Relaxed crystal structures

MgSi23 (Pm-3n), relaxed in r2SCAN:
{"group": "Pm-3n", "cell": {"a": 10.193}, "sites": [["Mg", "2a", 0, 0, 0], ["Si", "6c", 0.25, 0, 0.5], ["Si", "16i", 0.183, 0.183, 0.183], ["Si", "24k", 0, 0.3079, 0.117]]}

Mg2Si45B (R3), no spin, relaxed in r2SCAN:
{"group": "R3", "cell": {"a": 14.342, "c": 17.547}, "sites": [["Mg", "3a", 0, 0, 0], ["Mg", "3a", 0, 0, 0.4635], ["Si", "3a", 0, 0, 0.192], ["Si", "3a", 0, 0, 0.6746], ["Si", "3a", 0, 0, 0.8088], ["Si", "9b", 0.0223, 0.8722, 0.3446], ["Si", "9b", 0.0247, 0.1671, 0.8501], ["Si", "9b", 0.0643, 0.2419, 0.4257], ["Si", "9b", 0.0642, 0.819, 0.9285], ["Si", "9b", 0.0834, 0.4153, 0.408], ["Si", "9b", 0.0858, 0.6668, 0.9097], ["Si", "9b", 0.0896, 0.5454, 0.2183], ["Si", "9b", 0.0902, 0.5461, 0.7207], ["Si", "9b", 0.152, 0.7311, 0.2224], ["Si", "9b", 0.1528, 0.4226, 0.7233], ["Si", "9b", 0.163, 0.1375, 0.1361], ["Si", "9b", 0.1666, 0.0246, 0.633], ["Si", "9b", 0.2114, 0.7861, 0.0965], ["Si", "9b", 0.211, 0.7887, 0.5979], ["B", "3a", 0, 0, 0.311]]}
